Relaxed surfaces of Rb2ThO3 (C2/m)

Miller indices refer to the conventional cell with roughly a = 6.5 Å, b = 11.2 Å, c = 6.9 Å, beta = 108.6°. A slab's termination, or an adsorbate's site, needn't be the most stable one. Unless it was free, the lattice is the bulk crystal's, which may come from another functional.

A (131) slab (24 O, 16 Rb and 8 Th atoms), relaxed in r2SCAN+rVV10:
48
Lattice="8.685 0 0 3.8903 10.1781 0 0 0 24.7611" pbc="T T F"
Rb 5.987 0.788 8.038
Rb 9.396 2.365 8.211
O 6.442 3.549 8.202
O 2.337 5.305 8.197
Rb 7.94 5.851 8.22
Rb 6.416 9.213 8.153
O 3.67 9.577 8.239
Th 4.395 4.209 8.48
O 4.892 6.486 8.527
Th 11.522 7.583 8.463
O 3.437 2.07 8.732
O 9.285 8.237 8.735
O 4.411 3.885 10.701
O 11.266 7.724 10.685
Rb 7.158 3.298 10.946
O 6.936 9.557 10.89
Th 3.527 1.672 11.011
Rb 10.516 5.029 10.985
Th 9.014 8.488 11.024
O 5.61 0.6 11.086
Rb 12.554 10.159 11.082
Rb 5.443 6.902 11.18
O 1.314 2.333 11.408
O 8.1 6.357 11.409
O 3.361 1.981 13.353
O 9.151 8.135 13.353
Rb 3.123 7.59 13.581
Th 1.148 2.642 13.75
O 7.75 3.714 13.675
Rb 4.697 4.334 13.679
Th 8.237 6.005 13.737
Rb 6.202 1.016 13.815
Rb 6.734 9.464 13.776
O 10.315 4.935 13.871
O 0.265 0.429 14.061
O 5.985 6.768 14.076
O 1.239 2.245 16.029
O 7.966 6.256 16.027
O 3.674 8.006 16.234
Th 0.28 0.105 16.281
Th 5.729 6.909 16.299
O 4.895 4.915 16.522
Rb 9.31 8.642 16.541
O 6.918 0.766 16.559
Rb 3.964 1.95 16.551
Rb 2.15 5.28 16.609
O 6.229 9.188 16.564
Rb 7.374 3.527 16.723

A (10-1) slab (24 O, 16 Rb and 8 Th atoms), relaxed in r2SCAN+rVV10:
48
Lattice="7.8364 0 0 0 11.2095 0 0 0 24.8343" pbc="T T F"
Rb 3.911 0 8.053
Rb 0.124 0 8.179
Rb 7.799 3.863 8.248
Rb 7.799 7.347 8.248
O 2.241 2.286 8.261
O 5.237 5.605 8.265
O 2.241 8.923 8.261
Th 3.828 3.742 8.5
O 2.419 5.605 8.513
Th 3.828 7.467 8.5
O 5.61 2.234 8.751
O 5.61 8.975 8.751
O 3.977 3.476 10.72
O 3.977 7.733 10.72
O 7.172 0 10.871
Th 5.746 1.866 11.025
Th 5.746 9.343 11.025
O 4.342 0 11.057
Rb 1.812 1.72 11.081
Rb 1.696 5.605 11.125
Rb 5.759 5.605 11.081
Rb 1.812 9.489 11.081
O 7.464 3.407 11.469
O 7.464 7.803 11.469
O 5.726 2.198 13.366
O 5.726 9.011 13.366
Rb 3.658 0 13.709
Rb 7.431 0 13.753
Th 7.444 3.738 13.809
Rb 3.541 3.885 13.753
O 1.011 5.605 13.777
Rb 3.541 7.325 13.753
Th 7.444 7.471 13.809
O 6.018 5.605 13.963
O 1.376 2.128 14.114
O 1.376 9.081 14.114
O 7.579 3.371 16.083
O 7.579 7.839 16.083
O 2.934 0 16.321
Th 1.525 1.862 16.334
Th 1.525 9.347 16.334
O 0.117 0 16.57
Rb 5.391 1.742 16.586
O 3.113 3.319 16.573
O 3.113 7.891 16.573
Rb 5.391 9.468 16.586
Rb 5.23 5.605 16.655
Rb 1.443 5.605 16.781

A (001) slab (24 O, 16 Rb and 8 Th atoms), relaxed in r2SCAN+rVV10:
48
Lattice="6.5037 0 0 0 11.2095 0 0 0 29.0021" pbc="T T F"
Rb 0.396 0 8.342
Rb 6.092 3.918 8.308
Rb 6.092 7.292 8.308
O 0.782 2.22 9.909
O 1.27 5.605 9.901
O 0.782 8.989 9.909
O 4.911 0 10.07
O 4.222 3.427 10.072
O 4.222 7.782 10.072
Rb 2.235 0 11.116
Th 2.172 3.736 11.085
Th 2.172 7.474 11.085
Th 5.413 1.867 11.328
Th 5.413 9.342 11.328
Rb 5.411 5.605 11.539
O 2.794 5.605 12.331
O 3.388 2.201 12.462
O 0.287 3.38 12.466
O 0.287 7.83 12.466
O 3.388 9.008 12.462
O 6.174 0 12.575
Rb 1.208 1.739 14.43
Rb 1.014 5.605 14.393
Rb 1.208 9.47 14.43
Rb 4.335 0 14.609
Rb 4.141 3.865 14.572
Rb 4.141 7.344 14.572
O 5.678 5.605 16.427
O 5.062 2.225 16.536
O 1.96 3.404 16.54
O 1.96 7.806 16.54
O 5.062 8.984 16.536
O 2.555 0 16.671
Rb 6.441 0 17.463
Th 6.439 3.737 17.674
Th 6.439 7.472 17.674
Th 3.177 1.869 17.917
Rb 3.114 5.605 17.886
Th 3.177 9.341 17.917
O 1.126 2.177 18.93
O 0.438 5.605 18.932
O 1.126 9.032 18.93
O 4.078 0 19.101
O 4.567 3.385 19.093
O 4.567 7.825 19.093
Rb 5.76 1.687 20.694
Rb 4.952 5.605 20.66
Rb 5.76 9.522 20.694

A (11-1) slab (36 O, 24 Rb and 12 Th atoms), relaxed in r2SCAN+rVV10:
72
Lattice="7.8364 0 0 -3.5689 12.4585 0 0 0 30.5757" pbc="T T F"
Rb 2.109 6.39 7.842
Rb -0.047 0.749 7.975
O 0.652 8.401 8.747
O 2.08 2.29 8.863
O 5.659 1.894 9.346
O 3.783 8.051 9.301
Rb -1.732 9.534 9.339
Th 3.818 3.268 9.684
Th 2.13 9.581 9.749
Rb -0.089 3.608 9.907
O 3.573 11.447 10.101
O 5.26 5.019 10.324
O 2.447 5.077 10.388
O 0.74 11.222 10.572
Rb -0.019 6.706 11.024
Rb 1.818 0.306 11.051
Th 5.707 0.515 11.194
Th 3.944 6.706 11.18
O 3.919 2.09 11.588
O 2.203 8.335 11.637
O -0.364 1.698 12.206
O -2.16 7.925 12.213
Rb 4.042 10.141 12.776
Rb 1.783 3.93 12.883
Rb 5.715 3.864 12.871
Rb -0.018 10.128 12.904
O 3.953 5.995 13.427
O 2.195 12.245 13.431
O -0.371 5.67 14.169
O -2.142 11.901 14.181
Th 7.512 0.99 14.451
Rb 3.574 1.118 14.526
Th 5.697 7.205 14.453
Rb 1.789 7.376 14.467
O 1.084 2.706 15.242
O -0.744 8.93 15.23
O 6.097 2.64 15.345
O 4.27 8.863 15.333
Rb 1.779 10.451 16.049
Rb 3.564 4.194 16.108
Th -0.344 4.365 16.122
Th -2.159 10.579 16.125
O 5.724 5.9 16.407
O 3.927 12.127 16.395
O 1.401 5.575 17.149
O -0.411 11.783 17.145
Rb 5.372 1.442 17.672
Rb 3.571 7.64 17.693
Rb -0.362 7.705 17.705
Rb 1.312 1.429 17.799
O -0.323 3.645 18.362
O -2.119 9.872 18.37
O 3.15 3.234 18.939
O 1.434 9.479 18.987
Th 1.409 4.864 19.395
Th -0.353 11.055 19.382
Rb 3.536 11.263 19.525
Rb 5.373 4.864 19.552
O 4.613 0.347 20.004
O 2.907 6.493 20.188
O 0.094 6.55 20.252
O 1.78 0.123 20.475
Rb 5.442 7.961 20.669
Th 3.224 1.989 20.827
Th 1.536 8.302 20.892
Rb 7.086 2.035 21.236
O -0.306 9.675 21.229
O 1.57 3.519 21.275
O 3.273 9.28 21.712
O 4.702 3.169 21.829
Rb -2.436 10.821 22.601
Rb 3.244 5.179 22.733

A (11-1) slab (18 O, 12 Rb and 6 Th atoms), relaxed in r2SCAN+rVV10 with the first 16 atoms held:
36
Lattice="6.4798 0 0 2.1581 7.5334 0 0 0 30.5757" pbc="T T F"
O 4.741 0.104 12.229
Rb 3.264 2.778 12.842
Rb 4.343 6.544 12.842
O 1.786 5.451 13.455
O 0.922 1.198 14.156
Rb 6.392 3.738 14.533
Th 7.597 7.468 14.469
O 4.173 1.77 15.215
O 5.619 6.563 15.36
Rb 3.399 4.595 16.043
Th 2.195 0.864 16.106
O 2.39 7.134 16.42
O 1.525 2.882 17.121
Rb 5.449 1.788 17.734
Rb 6.528 5.555 17.734
O 2.892 0.695 18.347
Rb 7.39 3.783 7.832
O 4.987 2.951 8.632
O 6.281 5.815 9.322
Rb 3.362 0.898 9.421
Th 4.351 4.657 9.755
O 3.057 6.501 10.338
O 2.279 3.749 10.391
Rb 6.658 1.749 11.01
Th 7.576 5.624 11.217
O 5.567 4.33 11.63
O 4.233 3.935 19.007
Th 2.198 2.699 19.4
Rb 3.204 6.456 19.411
O 7.383 4.513 20.024
O 6.804 1.785 20.468
Rb 6.798 7.348 20.73
Th 5.396 3.726 20.921
O 3.566 2.317 21.23
O 4.853 5.677 21.637
Rb 1.814 0.597 22.569

A (110) slab (24 O, 16 Rb and 8 Th atoms), relaxed in r2SCAN+rVV10:
48
Lattice="6.9117 0 0 2.0733 12.7927 0 0 0 26.7029" pbc="T T F"
Rb 5.65 7.744 7.89
O 6.979 11.074 8.364
O 6.277 5.238 8.627
Rb 0.906 2.967 8.755
Rb 1.833 9.159 8.86
O 3.677 6.901 9.675
O 2.457 0.497 9.802
Th 5.497 11.186 9.824
Th 4.604 4.758 9.878
Rb 6.688 0.012 10.017
O 6.26 8.975 10.45
O 5.297 2.653 10.489
Rb 1.105 6.252 10.683
O 3.614 10.064 10.749
O 2.672 3.767 10.816
Th 3.41 1.657 11.526
Th 4.483 8.033 11.555
O 6.494 12.245 11.557
O 5.414 5.831 11.681
Rb 7.955 9.783 12.499
Rb 6.828 3.32 12.699
O 1.659 1.249 13.037
O 2.688 7.586 13.004
Rb 4.442 11.345 13.269
Rb 3.506 4.874 13.434
O 4.216 2.177 13.666
O 5.26 8.632 13.699
Rb 5.958 0.106 14.004
Rb 6.905 6.435 14.204
O 2.534 10.387 15.022
O 1.454 3.974 15.146
Th 3.466 8.186 15.148
Th 2.465 1.769 15.176
O 5.276 12.452 15.887
O 4.334 6.154 15.954
Rb 6.844 9.967 16.02
O 0.578 0.773 16.214
O 1.688 7.244 16.253
Rb 6.099 3.414 16.686
Th 3.344 11.461 16.825
O 3.418 2.929 16.901
Th 2.451 5.033 16.879
O 4.271 9.318 17.028
Rb 6.116 7.059 17.843
Rb 4.969 0.459 17.948
O 8.583 10.98 18.076
O 0.969 5.145 18.339
Rb 2.298 8.475 18.813

A (021) slab (36 O, 24 Rb and 12 Th atoms), relaxed in r2SCAN+rVV10:
72
Lattice="8.685 0 0 -1.5702 12.9122 0 0 0 28.6764" pbc="T T F"
Rb -0.409 12.049 7.81
Rb 4.002 7.44 8.585
Rb 4.934 0.922 8.717
O 7.533 0.116 8.868
O 1.804 1.506 8.935
O 6.531 6.591 8.991
O 1.027 8.198 8.997
Th -1.032 8.488 9.513
Th -0.224 2.107 9.565
O 5.523 9.616 9.706
O 6.324 3.096 9.757
Rb 3.18 3.636 10.082
Rb 2.397 10.11 10.212
O -0.588 10.687 10.351
O 0.189 4.133 10.546
Th 6.738 5.171 10.742
Th 5.975 11.632 10.737
Rb 1.694 6.59 11.298
Rb 2.513 0.26 11.402
O 8.466 0.868 11.434
O 4.519 5.591 11.4
O 7.691 7.33 11.434
O 3.778 12.143 11.375
Rb 5.098 8.242 12.159
Rb 5.954 1.837 12.267
O 6.559 4.478 13.003
Rb -0.047 9.833 13.009
O 5.795 10.904 12.964
O 3.407 2.816 13.085
Rb 0.721 3.439 13.14
O 2.646 9.323 13.066
Th 4.356 4.91 13.644
Th 3.591 11.382 13.632
O 2.276 5.954 13.985
O 1.494 12.408 13.976
Rb 0 0 14.338
Rb -0.785 6.456 14.338
O 5.62 0.504 14.701
O 4.838 6.958 14.692
Th 3.524 1.53 15.044
Th 2.759 8.002 15.033
Rb 6.394 9.473 15.536
O 4.468 3.589 15.61
O 3.707 10.096 15.592
O 1.32 2.008 15.712
Rb 7.162 3.079 15.667
O 0.556 8.434 15.673
Rb 1.161 11.075 16.41
Rb 2.017 4.67 16.517
O -0.577 5.582 17.243
O -1.351 12.044 17.243
O 3.337 0.769 17.302
O 2.596 7.322 17.276
Rb 4.602 12.652 17.274
Rb 5.421 6.322 17.379
Th 1.139 1.28 17.939
Th 0.377 7.742 17.934
O 6.926 8.779 18.13
O 7.702 2.226 18.326
Rb 4.718 2.803 18.464
Rb 3.935 9.276 18.595
O 0.791 9.816 18.919
O 1.591 3.296 18.971
Th 7.338 10.805 19.111
Th -0.538 4.425 19.164
O 6.088 4.714 19.68
O 0.584 6.321 19.686
O 5.31 11.406 19.741
O -0.418 12.796 19.809
Rb 2.181 11.99 19.959
Rb 3.113 5.472 20.091
Rb 7.523 0.863 20.866

A (11-2) slab (48 O, 32 Rb and 16 Th atoms), relaxed in r2SCAN+rVV10:
96
Lattice="11.4614 0 0 1.1962 12.9043 0 0 0 28.8165" pbc="T T F"
Rb 1.347 0.954 7.399
Rb 1.933 7.467 7.365
Rb 8.827 7.794 7.986
O 11.282 8.893 8.376
O 10.878 2.487 8.476
O 11.824 5.773 8.787
O 12.443 12.145 8.868
O 7.832 4.284 9.103
Th 9.981 4.412 9.244
O 8.423 10.235 9.166
Th 10.546 10.895 9.227
Rb 5.238 3.302 9.482
Rb 5.539 9.64 9.556
O 1.969 1.389 10.097
O 2.616 7.907 10.072
Th 11.095 1.085 10.267
Th 11.751 7.562 10.258
O 9.692 6.526 10.401
O 10.241 12.857 10.434
Rb 1.815 4.146 10.698
Rb 7.459 12.413 10.741
Rb 2.366 10.644 10.828
Rb 6.953 6.001 11.008
O 10.42 3.235 11.134
O 11.085 9.705 11.078
O 4.36 5.169 11.401
O 4.944 11.607 11.407
Rb 7.871 2.333 11.768
Rb 8.504 8.848 11.79
O 4.943 1.919 11.963
O 5.545 8.368 11.994
Th 2.849 0.775 12.122
Th 3.466 7.22 12.131
O 1.16 6.708 12.231
O 0.536 0.277 12.269
Rb 9.871 5.533 12.95
Rb 10.433 11.969 12.959
O 2.58 2.805 13.28
Th 4.654 3.864 13.293
O 3.178 9.252 13.283
Th 5.257 10.326 13.305
O 6.982 4.349 13.417
O 7.573 10.825 13.421
Rb 11.066 2.289 14.005
Rb 11.683 8.714 14.015
O 3.864 5.935 14.082
O 4.448 12.388 14.085
Rb 5.885 0.495 14.366
Rb 6.473 6.938 14.451
O 8.494 1.498 14.735
O 9.106 7.95 14.731
Rb 1.292 5.144 14.811
Rb 1.871 11.624 14.802
O 5.376 3.084 15.399
O 5.981 9.513 15.395
Th 7.703 3.569 15.523
O 9.778 4.629 15.536
Th 8.297 10.011 15.511
O 10.376 11.086 15.534
Rb 2.487 1.9 15.867
Rb 3.121 8.368 15.857
O 11.822 7.156 16.548
O 11.198 0.725 16.586
Th 8.892 0.213 16.685
Th 9.509 6.658 16.695
O 8.009 11.969 16.822
O 7.415 5.515 16.854
Rb 4.487 5.1 17.049
Rb 5.05 11.49 17.027
O 7.997 2.264 17.416
O 8.61 8.73 17.409
O 1.938 4.198 17.682
O 2.469 10.632 17.738
Rb 5.405 1.432 17.809
Rb 11.188 9.694 17.988
Rb 10.543 3.287 18.119
Rb 6.095 7.925 18.075
O 2.665 0.908 18.415
O 3.313 7.48 18.382
Th 1.263 6.348 18.55
Th 1.803 12.775 18.558
O 10.389 6.045 18.72
O 10.938 12.43 18.744
Rb 7.12 4.131 19.334
Rb 8.015 10.697 19.261
Th 2.377 3.021 19.572
Th 3.008 9.443 19.589
O 4.526 3.149 19.714
O 5.131 10.102 19.651
O 1.111 8.193 19.948
O 0.533 1.66 20.03
O 1.48 4.946 20.341
O 2.272 11.445 20.441
Rb 4.727 12.544 20.83
Rb 11.011 6.479 21.417
Rb 11.621 12.871 21.452
